Relaxed crystal structures

La3CuCl3 (I4132), relaxed in r2SCAN+rVV10:
{"group": "I4_132", "cell": {"a": 11.753}, "sites": [["La", "24g", 0.125, 0.121, 0.371], ["Cu", "8a", 0.125, 0.125, 0.125], ["Cl", "24h", 0.125, 0.3825, 0.8675]]}

La3NiCl3 (I4132), relaxed in r2SCAN+rVV10:
{"group": "I4_132", "cell": {"a": 11.703}, "sites": [["La", "24g", 0.125, 0.1151, 0.3651], ["Ni", "8a", 0.125, 0.125, 0.125], ["Cl", "24h", 0.125, 0.3822, 0.8678]]}

Y4AuTe3 (R-3m), relaxed in r2SCAN+rVV10:
{"group": "R-3m", "cell": {"a": 4.212, "c": 44.126}, "sites": [["Au", "3a", 0, 0, 0], ["Y", "6c", 0, 0, 0.1248], ["Y", "6c", 0, 0, 0.3702], ["Te", "6c", 0, 0, 0.2508], ["Te", "3b", 0, 0, 0.5]]}
